Relaxed structures from a DFT study of the reaction H* + H* → H2(g) (recombinative desorption) at two neighbouring rebonded atoms at a step's foot (Si-H and Si-H) on otherwise clean Si(001)-2×1 with rebonded SB steps

They can include metastable forms and reference structures, such as a clean host or a free molecule. Learned potentials proposed many of the starting structures, and made any amorphous part.

A slab (H66Si204), relaxed in r2SCAN+rVV10 with the first 128 atoms held:
270
Lattice="15.3748 0 0 0 30.7495 0 0 0 22.5" pbc="T T F"
H 1.922 0.789 6
H 5.766 0.789 6
H 9.609 0.789 6
H 13.453 0.789 6
H 1.922 3.055 6
H 5.766 3.055 6
H 9.609 3.055 6
H 13.453 3.055 6
H 1.922 4.633 6
H 5.766 4.633 6
H 9.609 4.633 6
H 13.453 4.633 6
H 1.922 6.899 6
H 5.766 6.899 6
H 9.609 6.899 6
H 13.453 6.899 6
H 1.922 8.476 6
H 5.766 8.476 6
H 9.609 8.476 6
H 13.453 8.476 6
H 1.922 10.742 6
H 5.766 10.742 6
H 9.609 10.742 6
H 13.453 10.742 6
H 1.922 12.32 6
H 5.766 12.32 6
H 9.609 12.32 6
H 13.453 12.32 6
H 1.922 14.586 6
H 5.766 14.586 6
H 9.609 14.586 6
H 13.453 14.586 6
H 1.922 16.164 6
H 5.766 16.164 6
H 9.609 16.164 6
H 13.453 16.164 6
H 1.922 18.43 6
H 5.766 18.43 6
H 9.609 18.43 6
H 13.453 18.43 6
H 1.922 20.007 6
H 5.766 20.007 6
H 9.609 20.007 6
H 13.453 20.007 6
H 1.922 22.273 6
H 5.766 22.273 6
H 9.609 22.273 6
H 13.453 22.273 6
H 1.922 23.851 6
H 5.766 23.851 6
H 9.609 23.851 6
H 13.453 23.851 6
H 1.922 26.117 6
H 5.766 26.117 6
H 9.609 26.117 6
H 13.453 26.117 6
H 1.922 27.695 6
H 5.766 27.695 6
H 9.609 27.695 6
H 13.453 27.695 6
H 1.922 29.961 6
H 5.766 29.961 6
H 9.609 29.961 6
H 13.453 29.961 6
Si 1.922 1.922 6.968
Si 5.766 1.922 6.968
Si 9.609 1.922 6.968
Si 13.453 1.922 6.968
Si 1.922 5.766 6.968
Si 5.766 5.766 6.968
Si 9.609 5.766 6.968
Si 13.453 5.766 6.968
Si 1.922 9.609 6.968
Si 5.766 9.609 6.968
Si 9.609 9.609 6.968
Si 13.453 9.609 6.968
Si 1.922 13.453 6.968
Si 5.766 13.453 6.968
Si 9.609 13.453 6.968
Si 13.453 13.453 6.968
Si 1.922 17.297 6.968
Si 5.766 17.297 6.968
Si 9.609 17.297 6.968
Si 13.453 17.297 6.968
Si 1.922 21.14 6.968
Si 5.766 21.14 6.968
Si 9.609 21.14 6.968
Si 13.453 21.14 6.968
Si 1.922 24.984 6.968
Si 5.766 24.984 6.968
Si 9.609 24.984 6.968
Si 13.453 24.984 6.968
Si 1.922 28.828 6.968
Si 5.766 28.828 6.968
Si 9.609 28.828 6.968
Si 13.453 28.828 6.968
Si 0 1.922 8.327
Si 3.844 1.922 8.327
Si 7.687 1.922 8.327
Si 11.531 1.922 8.327
Si 0 5.766 8.327
Si 3.844 5.766 8.327
Si 7.687 5.766 8.327
Si 11.531 5.766 8.327
Si 0 9.609 8.327
Si 3.844 9.609 8.327
Si 7.687 9.609 8.327
Si 11.531 9.609 8.327
Si 0 13.453 8.327
Si 3.844 13.453 8.327
Si 7.687 13.453 8.327
Si 11.531 13.453 8.327
Si 0 17.297 8.327
Si 3.844 17.297 8.327
Si 7.687 17.297 8.327
Si 11.531 17.297 8.327
Si 0 21.14 8.327
Si 3.844 21.14 8.327
Si 7.687 21.14 8.327
Si 11.531 21.14 8.327
Si 0 24.984 8.327
Si 3.844 24.984 8.327
Si 7.687 24.984 8.327
Si 11.531 24.984 8.327
Si 0 28.828 8.327
Si 3.844 28.828 8.327
Si 7.687 28.828 8.327
Si 11.531 28.828 8.327
Si 0 3.834 9.616
Si 7.686 3.833 9.615
Si 3.844 3.854 9.615
Si 11.529 3.853 9.615
Si 0.003 11.528 9.625
Si 3.863 11.514 9.621
Si 7.656 11.523 9.605
Si 11.533 11.525 9.613
Si 0.015 26.908 9.618
Si 3.892 26.923 9.619
Si 7.703 26.906 9.619
Si 11.581 26.922 9.618
Si 3.862 15.372 9.678
Si 7.665 15.372 9.677
Si 11.55 15.377 9.671
Si 15.349 15.377 9.671
Si 3.873 19.221 9.714
Si 7.661 19.219 9.71
Si 11.565 19.218 9.717
Si 15.341 19.216 9.713
Si 3.849 23.061 9.673
Si 7.646 23.064 9.668
Si 11.535 23.06 9.676
Si 15.338 23.063 9.671
Si 0.006 7.706 9.797
Si 3.848 7.711 9.786
Si 7.687 7.704 9.798
Si 11.531 7.709 9.78
Si -0.001 30.724 9.783
Si 3.841 30.736 9.792
Si 7.686 30.724 9.783
Si 11.529 30.736 9.792
Si 1.922 3.843 10.938
Si 5.765 3.844 10.94
Si 9.608 3.84 10.939
Si 13.451 3.844 10.938
Si 1.936 11.495 10.92
Si 9.586 11.46 10.86
Si 13.455 11.578 10.941
Si 1.956 26.944 10.887
Si 9.646 26.937 10.887
Si 5.764 11.545 10.955
Si 9.612 15.348 10.969
Si 1.913 15.355 10.966
Si 1.918 19.219 11.012
Si 9.61 19.214 11.013
Si 1.904 23.08 10.963
Si 9.581 23.075 10.961
Si 5.805 26.866 10.971
Si 13.493 26.867 10.97
Si 5.763 15.388 11.087
Si 13.447 15.424 11.078
Si 5.744 23.031 11.079
Si 13.434 23.024 11.08
Si 1.93 7.737 11.237
Si 9.622 7.727 11.23
Si 13.448 7.743 11.223
Si 5.762 7.762 11.235
Si 5.771 19.226 11.178
Si 13.456 19.214 11.194
Si 1.912 30.701 11.228
Si 5.769 30.688 11.226
Si 9.6 30.7 11.227
Si 13.456 30.687 11.225
Si 1.935 13.399 12.23
Si 9.605 13.356 12.174
Si 1.927 25.049 12.204
Si 9.614 25.041 12.207
Si 13.428 13.457 12.337
Si 1.907 17.266 12.312
Si 9.618 17.26 12.322
Si 1.903 21.172 12.313
Si 9.589 21.165 12.311
Si 5.754 13.418 12.36
Si 5.738 24.987 12.363
Si 13.426 24.984 12.354
Si 1.815 2.009 12.456
Si 5.868 2.002 12.455
Si 9.5 2.006 12.458
Si 13.554 2.002 12.452
Si 2.033 5.676 12.459
Si 5.662 5.69 12.452
Si 9.719 5.672 12.458
Si 13.346 5.682 12.458
Si 5.708 9.835 12.537
Si 9.63 9.802 12.502
Si 13.429 9.827 12.517
Si 5.764 17.256 12.537
Si 2 28.644 12.537
Si 9.693 28.641 12.535
Si 2.037 9.781 12.584
Si 13.451 17.255 12.584
Si 5.777 21.188 12.561
Si 13.463 21.18 12.561
Si 5.662 28.627 12.552
Si 13.351 28.626 12.552
Si 3.844 2.9 13.193
Si 11.529 2.899 13.19
Si 0.001 4.787 13.189
Si 7.685 4.786 13.189
Si 7.685 27.732 13.335
Si 0.049 10.716 13.399
Si 15.37 27.735 13.35
Si 3.82 12.915 13.626
Si 7.723 12.971 13.579
Si 11.463 13.1 13.582
Si 0.03 13.16 13.576
Si 0.037 25.28 13.572
Si 7.73 25.287 13.576
Si 3.802 25.506 13.614
Si 11.494 25.486 13.616
Si 7.696 10.491 13.698
Si 11.518 10.615 13.728
Si 0.11 17.108 13.834
Si 3.748 17.124 13.8
Si 11.42 17.11 13.847
Si 7.779 17.162 13.804
Si 0.108 21.334 13.837
Si 3.745 21.317 13.8
Si 11.425 21.263 13.788
Si 7.79 21.418 13.84
Si 7.683 2.557 13.903
Si 15.37 2.559 13.898
Si 3.851 5.129 13.904
Si 11.533 5.126 13.909
Si 3.869 10.426 13.98
Si 3.815 27.995 13.984
Si 11.503 27.985 13.984
Si 2.9 14.934 14.402
Si 8.648 14.986 14.437
Si 2.871 23.495 14.407
Si 10.586 23.468 14.417
Si 2.915 19.22 14.543
Si 8.55 19.284 14.558
Si 0.694 19.22 14.815
Si 10.774 19.208 14.806
Si 0.67 15.025 14.999
Si 10.868 15.016 14.957
Si 0.649 23.416 15.019
H 7.724 10.033 15.118
H 11.519 10.091 15.125
Si 8.356 23.455 15.067

A slab (H66Si204), relaxed in r2SCAN+rVV10 with the first 128 atoms held:
270
Lattice="15.3748 0 0 0 30.7495 0 0 0 22.5" pbc="T T F"
H 1.922 0.789 6
H 5.766 0.789 6
H 9.609 0.789 6
H 13.453 0.789 6
H 1.922 3.055 6
H 5.766 3.055 6
H 9.609 3.055 6
H 13.453 3.055 6
H 1.922 4.633 6
H 5.766 4.633 6
H 9.609 4.633 6
H 13.453 4.633 6
H 1.922 6.899 6
H 5.766 6.899 6
H 9.609 6.899 6
H 13.453 6.899 6
H 1.922 8.476 6
H 5.766 8.476 6
H 9.609 8.476 6
H 13.453 8.476 6
H 1.922 10.742 6
H 5.766 10.742 6
H 9.609 10.742 6
H 13.453 10.742 6
H 1.922 12.32 6
H 5.766 12.32 6
H 9.609 12.32 6
H 13.453 12.32 6
H 1.922 14.586 6
H 5.766 14.586 6
H 9.609 14.586 6
H 13.453 14.586 6
H 1.922 16.164 6
H 5.766 16.164 6
H 9.609 16.164 6
H 13.453 16.164 6
H 1.922 18.43 6
H 5.766 18.43 6
H 9.609 18.43 6
H 13.453 18.43 6
H 1.922 20.007 6
H 5.766 20.007 6
H 9.609 20.007 6
H 13.453 20.007 6
H 1.922 22.273 6
H 5.766 22.273 6
H 9.609 22.273 6
H 13.453 22.273 6
H 1.922 23.851 6
H 5.766 23.851 6
H 9.609 23.851 6
H 13.453 23.851 6
H 1.922 26.117 6
H 5.766 26.117 6
H 9.609 26.117 6
H 13.453 26.117 6
H 1.922 27.695 6
H 5.766 27.695 6
H 9.609 27.695 6
H 13.453 27.695 6
H 1.922 29.961 6
H 5.766 29.961 6
H 9.609 29.961 6
H 13.453 29.961 6
Si 1.922 1.922 6.968
Si 5.766 1.922 6.968
Si 9.609 1.922 6.968
Si 13.453 1.922 6.968
Si 1.922 5.766 6.968
Si 5.766 5.766 6.968
Si 9.609 5.766 6.968
Si 13.453 5.766 6.968
Si 1.922 9.609 6.968
Si 5.766 9.609 6.968
Si 9.609 9.609 6.968
Si 13.453 9.609 6.968
Si 1.922 13.453 6.968
Si 5.766 13.453 6.968
Si 9.609 13.453 6.968
Si 13.453 13.453 6.968
Si 1.922 17.297 6.968
Si 5.766 17.297 6.968
Si 9.609 17.297 6.968
Si 13.453 17.297 6.968
Si 1.922 21.14 6.968
Si 5.766 21.14 6.968
Si 9.609 21.14 6.968
Si 13.453 21.14 6.968
Si 1.922 24.984 6.968
Si 5.766 24.984 6.968
Si 9.609 24.984 6.968
Si 13.453 24.984 6.968
Si 1.922 28.828 6.968
Si 5.766 28.828 6.968
Si 9.609 28.828 6.968
Si 13.453 28.828 6.968
Si 0 1.922 8.327
Si 3.844 1.922 8.327
Si 7.687 1.922 8.327
Si 11.531 1.922 8.327
Si 0 5.766 8.327
Si 3.844 5.766 8.327
Si 7.687 5.766 8.327
Si 11.531 5.766 8.327
Si 0 9.609 8.327
Si 3.844 9.609 8.327
Si 7.687 9.609 8.327
Si 11.531 9.609 8.327
Si 0 13.453 8.327
Si 3.844 13.453 8.327
Si 7.687 13.453 8.327
Si 11.531 13.453 8.327
Si 0 17.297 8.327
Si 3.844 17.297 8.327
Si 7.687 17.297 8.327
Si 11.531 17.297 8.327
Si 0 21.14 8.327
Si 3.844 21.14 8.327
Si 7.687 21.14 8.327
Si 11.531 21.14 8.327
Si 0 24.984 8.327
Si 3.844 24.984 8.327
Si 7.687 24.984 8.327
Si 11.531 24.984 8.327
Si 0 28.828 8.327
Si 3.844 28.828 8.327
Si 7.687 28.828 8.327
Si 11.531 28.828 8.327
Si 0 3.834 9.616
Si 7.686 3.833 9.616
Si 3.844 3.854 9.615
Si 11.53 3.853 9.615
Si 0.003 11.528 9.626
Si 3.863 11.514 9.622
Si 7.655 11.523 9.604
Si 11.533 11.526 9.613
Si 0.015 26.907 9.618
Si 3.892 26.923 9.619
Si 7.703 26.907 9.618
Si 11.58 26.922 9.618
Si 3.864 15.372 9.679
Si 7.668 15.372 9.678
Si 11.551 15.377 9.671
Si 15.35 15.376 9.671
Si 3.873 19.221 9.714
Si 7.66 19.219 9.71
Si 11.563 19.218 9.716
Si 15.339 19.216 9.714
Si 3.851 23.061 9.673
Si 7.649 23.064 9.669
Si 11.536 23.06 9.676
Si 15.339 23.063 9.671
Si 0.006 7.706 9.797
Si 3.848 7.711 9.786
Si 7.687 7.704 9.797
Si 11.531 7.709 9.779
Si 3.841 30.736 9.792
Si 7.686 30.724 9.783
Si 11.529 30.736 9.792
Si 15.373 30.724 9.783
Si 1.922 3.843 10.938
Si 5.765 3.845 10.94
Si 9.608 3.84 10.939
Si 13.452 3.843 10.938
Si 1.936 11.495 10.921
Si 9.585 11.461 10.859
Si 13.455 11.579 10.941
Si 1.956 26.945 10.887
Si 9.646 26.941 10.887
Si 5.764 11.545 10.955
Si 9.615 15.348 10.97
Si 1.914 15.355 10.967
Si 1.916 19.218 11.011
Si 9.609 19.215 11.012
Si 1.904 23.08 10.963
Si 9.584 23.076 10.963
Si 5.805 26.867 10.971
Si 13.493 26.868 10.97
Si 5.765 15.388 11.087
Si 13.449 15.422 11.077
Si 5.746 23.031 11.079
Si 13.435 23.026 11.079
Si 1.93 7.737 11.237
Si 9.622 7.727 11.229
Si 13.448 7.743 11.223
Si 5.762 7.762 11.235
Si 5.77 19.225 11.178
Si 13.452 19.213 11.195
Si 1.912 30.701 11.228
Si 5.768 30.687 11.226
Si 9.6 30.7 11.227
Si 13.456 30.686 11.225
Si 1.937 13.399 12.23
Si 9.607 13.356 12.173
Si 1.927 25.049 12.204
Si 9.614 25.044 12.206
Si 13.426 13.456 12.339
Si 1.907 17.266 12.313
Si 9.62 17.263 12.323
Si 1.903 21.171 12.313
Si 9.591 21.164 12.313
Si 5.755 13.417 12.36
Si 5.737 24.987 12.361
Si 13.425 24.985 12.355
Si 1.816 2.009 12.455
Si 5.868 2.001 12.454
Si 9.501 2.006 12.458
Si 13.554 2.001 12.452
Si 2.034 5.676 12.459
Si 5.661 5.69 12.452
Si 9.718 5.672 12.457
Si 13.347 5.682 12.458
Si 5.709 9.835 12.536
Si 9.63 9.803 12.5
Si 13.428 9.827 12.517
Si 5.765 17.256 12.538
Si 2 28.644 12.539
Si 9.692 28.643 12.536
Si 2.038 9.781 12.584
Si 13.452 17.251 12.582
Si 5.777 21.187 12.56
Si 13.465 21.182 12.56
Si 5.661 28.628 12.552
Si 13.349 28.626 12.553
Si 3.845 2.901 13.192
Si 11.529 2.898 13.192
Si 0.002 4.786 13.188
Si 7.685 4.785 13.188
Si 7.684 27.735 13.338
Si 15.369 27.733 13.348
Si 0.049 10.717 13.396
Si 3.821 12.915 13.627
Si 7.724 12.971 13.58
Si 11.46 13.099 13.585
Si 0.03 13.161 13.574
Si 0.038 25.278 13.572
Si 7.728 25.289 13.574
Si 3.803 25.508 13.614
Si 11.493 25.496 13.615
Si 7.697 10.491 13.698
Si 11.517 10.615 13.727
Si 0.11 17.109 13.835
Si 3.749 17.125 13.8
Si 11.424 17.078 13.848
Si 7.781 17.164 13.803
Si 0.109 21.335 13.838
Si 3.745 21.318 13.798
Si 11.429 21.283 13.788
Si 7.792 21.403 13.839
Si 7.683 2.556 13.902
Si 15.371 2.558 13.897
Si 3.851 5.129 13.905
Si 11.533 5.126 13.907
Si 3.87 10.426 13.978
Si 3.815 27.998 13.987
Si 11.503 27.991 13.987
Si 2.902 14.934 14.403
Si 8.651 14.983 14.44
Si 2.871 23.498 14.407
Si 10.577 23.48 14.411
Si 2.913 19.221 14.541
Si 8.511 19.274 14.615
Si 10.74 19.198 14.703
Si 0.693 19.221 14.818
Si 0.67 15.026 14.996
Si 10.871 15 14.986
Si 0.649 23.416 15.026
H 7.725 10.033 15.117
H 11.517 10.089 15.123
Si 8.349 23.45 15.055

A slab (H64Si204), relaxed in r2SCAN+rVV10 with the first 128 atoms held:
268
Lattice="15.3748 0 0 0 30.7495 0 0 0 22.5" pbc="T T F"
H 1.922 0.789 6
H 5.766 0.789 6
H 9.609 0.789 6
H 13.453 0.789 6
H 1.922 3.055 6
H 5.766 3.055 6
H 9.609 3.055 6
H 13.453 3.055 6
H 1.922 4.633 6
H 5.766 4.633 6
H 9.609 4.633 6
H 13.453 4.633 6
H 1.922 6.899 6
H 5.766 6.899 6
H 9.609 6.899 6
H 13.453 6.899 6
H 1.922 8.476 6
H 5.766 8.476 6
H 9.609 8.476 6
H 13.453 8.476 6
H 1.922 10.742 6
H 5.766 10.742 6
H 9.609 10.742 6
H 13.453 10.742 6
H 1.922 12.32 6
H 5.766 12.32 6
H 9.609 12.32 6
H 13.453 12.32 6
H 1.922 14.586 6
H 5.766 14.586 6
H 9.609 14.586 6
H 13.453 14.586 6
H 1.922 16.164 6
H 5.766 16.164 6
H 9.609 16.164 6
H 13.453 16.164 6
H 1.922 18.43 6
H 5.766 18.43 6
H 9.609 18.43 6
H 13.453 18.43 6
H 1.922 20.007 6
H 5.766 20.007 6
H 9.609 20.007 6
H 13.453 20.007 6
H 1.922 22.273 6
H 5.766 22.273 6
H 9.609 22.273 6
H 13.453 22.273 6
H 1.922 23.851 6
H 5.766 23.851 6
H 9.609 23.851 6
H 13.453 23.851 6
H 1.922 26.117 6
H 5.766 26.117 6
H 9.609 26.117 6
H 13.453 26.117 6
H 1.922 27.695 6
H 5.766 27.695 6
H 9.609 27.695 6
H 13.453 27.695 6
H 1.922 29.961 6
H 5.766 29.961 6
H 9.609 29.961 6
H 13.453 29.961 6
Si 1.922 1.922 6.968
Si 5.766 1.922 6.968
Si 9.609 1.922 6.968
Si 13.453 1.922 6.968
Si 1.922 5.766 6.968
Si 5.766 5.766 6.968
Si 9.609 5.766 6.968
Si 13.453 5.766 6.968
Si 1.922 9.609 6.968
Si 5.766 9.609 6.968
Si 9.609 9.609 6.968
Si 13.453 9.609 6.968
Si 1.922 13.453 6.968
Si 5.766 13.453 6.968
Si 9.609 13.453 6.968
Si 13.453 13.453 6.968
Si 1.922 17.297 6.968
Si 5.766 17.297 6.968
Si 9.609 17.297 6.968
Si 13.453 17.297 6.968
Si 1.922 21.14 6.968
Si 5.766 21.14 6.968
Si 9.609 21.14 6.968
Si 13.453 21.14 6.968
Si 1.922 24.984 6.968
Si 5.766 24.984 6.968
Si 9.609 24.984 6.968
Si 13.453 24.984 6.968
Si 1.922 28.828 6.968
Si 5.766 28.828 6.968
Si 9.609 28.828 6.968
Si 13.453 28.828 6.968
Si 0 1.922 8.327
Si 3.844 1.922 8.327
Si 7.687 1.922 8.327
Si 11.531 1.922 8.327
Si 0 5.766 8.327
Si 3.844 5.766 8.327
Si 7.687 5.766 8.327
Si 11.531 5.766 8.327
Si 0 9.609 8.327
Si 3.844 9.609 8.327
Si 7.687 9.609 8.327
Si 11.531 9.609 8.327
Si 0 13.453 8.327
Si 3.844 13.453 8.327
Si 7.687 13.453 8.327
Si 11.531 13.453 8.327
Si 0 17.297 8.327
Si 3.844 17.297 8.327
Si 7.687 17.297 8.327
Si 11.531 17.297 8.327
Si 0 21.14 8.327
Si 3.844 21.14 8.327
Si 7.687 21.14 8.327
Si 11.531 21.14 8.327
Si 0 24.984 8.327
Si 3.844 24.984 8.327
Si 7.687 24.984 8.327
Si 11.531 24.984 8.327
Si 0 28.828 8.327
Si 3.844 28.828 8.327
Si 7.687 28.828 8.327
Si 11.531 28.828 8.327
Si -0.002 3.834 9.616
Si 7.686 3.833 9.616
Si 3.842 3.853 9.615
Si 11.529 3.853 9.614
Si -0.001 11.529 9.616
Si 3.878 11.515 9.617
Si 7.681 11.524 9.614
Si 11.553 11.514 9.629
Si 0.015 26.908 9.618
Si 3.893 26.923 9.618
Si 7.703 26.906 9.619
Si 11.582 26.922 9.618
Si 3.858 15.376 9.676
Si 7.664 15.374 9.674
Si 11.543 15.38 9.67
Si 15.34 15.378 9.673
Si 3.873 19.221 9.716
Si 7.662 19.219 9.712
Si 11.566 19.219 9.717
Si 15.343 19.218 9.711
Si 3.848 23.062 9.674
Si 7.641 23.066 9.665
Si 11.535 23.061 9.675
Si 15.336 23.062 9.672
Si 3.837 7.706 9.777
Si 7.69 7.703 9.796
Si 11.534 7.706 9.779
Si 15.371 7.705 9.797
Si 3.841 30.736 9.793
Si 7.685 30.723 9.783
Si 11.528 30.736 9.792
Si 15.373 30.724 9.783
Si 1.92 3.842 10.939
Si 5.764 3.84 10.938
Si 9.608 3.838 10.939
Si 13.45 3.845 10.938
Si 1.942 11.492 10.883
Si 9.6 11.477 10.898
Si 1.957 26.944 10.885
Si 9.649 26.933 10.887
Si 5.787 11.567 10.967
Si 13.476 11.57 10.972
Si 1.908 15.361 10.963
Si 9.606 15.352 10.968
Si 1.917 19.221 11.012
Si 9.612 19.219 11.016
Si 1.901 23.081 10.964
Si 9.578 23.076 10.953
Si 5.805 26.868 10.971
Si 13.494 26.869 10.972
Si 5.76 15.406 11.082
Si 13.436 15.426 11.084
Si 5.742 23.035 11.079
Si 13.431 23.026 11.081
Si 1.922 7.733 11.229
Si 5.754 7.735 11.215
Si 9.624 7.72 11.226
Si 13.444 7.751 11.234
Si 5.771 19.233 11.181
Si 13.46 19.223 11.19
Si 1.912 30.702 11.227
Si 5.769 30.687 11.227
Si 9.6 30.697 11.227
Si 13.456 30.687 11.225
Si 1.925 13.389 12.197
Si 9.623 13.385 12.2
Si 9.61 25.038 12.21
Si 1.927 25.05 12.203
Si 13.428 13.461 12.345
Si 1.902 17.269 12.315
Si 9.61 17.256 12.322
Si 1.9 21.173 12.314
Si 9.585 21.176 12.304
Si 5.731 13.446 12.363
Si 5.739 24.99 12.364
Si 13.428 24.985 12.355
Si 1.81 2.009 12.458
Si 5.867 2.002 12.456
Si 9.499 2.005 12.458
Si 13.553 2.003 12.451
Si 2.027 5.675 12.458
Si 5.658 5.679 12.454
Si 9.723 5.668 12.458
Si 13.342 5.683 12.458
Si 2.007 9.793 12.535
Si 5.654 9.792 12.529
Si 9.724 9.767 12.541
Si 5.759 17.267 12.544
Si 2 28.643 12.535
Si 9.693 28.637 12.535
Si 13.355 9.817 12.564
Si 13.456 17.268 12.578
Si 5.778 21.196 12.562
Si 13.455 21.184 12.566
Si 5.664 28.627 12.552
Si 13.352 28.629 12.555
Si 3.84 2.899 13.193
Si 11.528 2.9 13.19
Si 7.687 4.787 13.188
Si 15.37 4.784 13.19
Si 7.698 10.597 13.344
Si 0.002 10.707 13.349
Si 7.685 27.73 13.339
Si 15.371 27.734 13.35
Si 3.795 12.932 13.613
Si 11.483 13.011 13.588
Si 7.72 13.058 13.559
Si 0.038 13.166 13.567
Si 0.039 25.278 13.573
Si 7.728 25.293 13.581
Si 3.802 25.507 13.614
Si 11.495 25.482 13.615
Si 0.107 17.103 13.84
Si 3.74 17.13 13.804
Si 7.774 17.19 13.813
Si 11.423 17.206 13.84
Si 0.103 21.341 13.838
Si 3.743 21.324 13.799
Si 11.412 21.263 13.791
Si 7.791 21.444 13.841
Si 7.682 2.559 13.905
Si 15.365 2.555 13.905
Si 3.844 5.127 13.904
Si 11.533 5.126 13.917
Si 3.821 10.44 13.974
Si 11.52 10.507 13.974
Si 3.814 27.995 13.981
Si 11.502 27.981 13.981
Si 2.866 14.947 14.402
Si 2.866 23.5 14.408
Si 10.579 23.469 14.419
Si 2.912 19.228 14.543
Si 8.582 19.318 14.541
Si 8.555 15.048 14.552
Si 10.8 15.037 14.663
Si 0.69 19.223 14.805
Si 10.798 19.253 14.942
Si 0.647 15.023 15.036
Si 0.644 23.419 15.034
Si 8.348 23.47 15.094
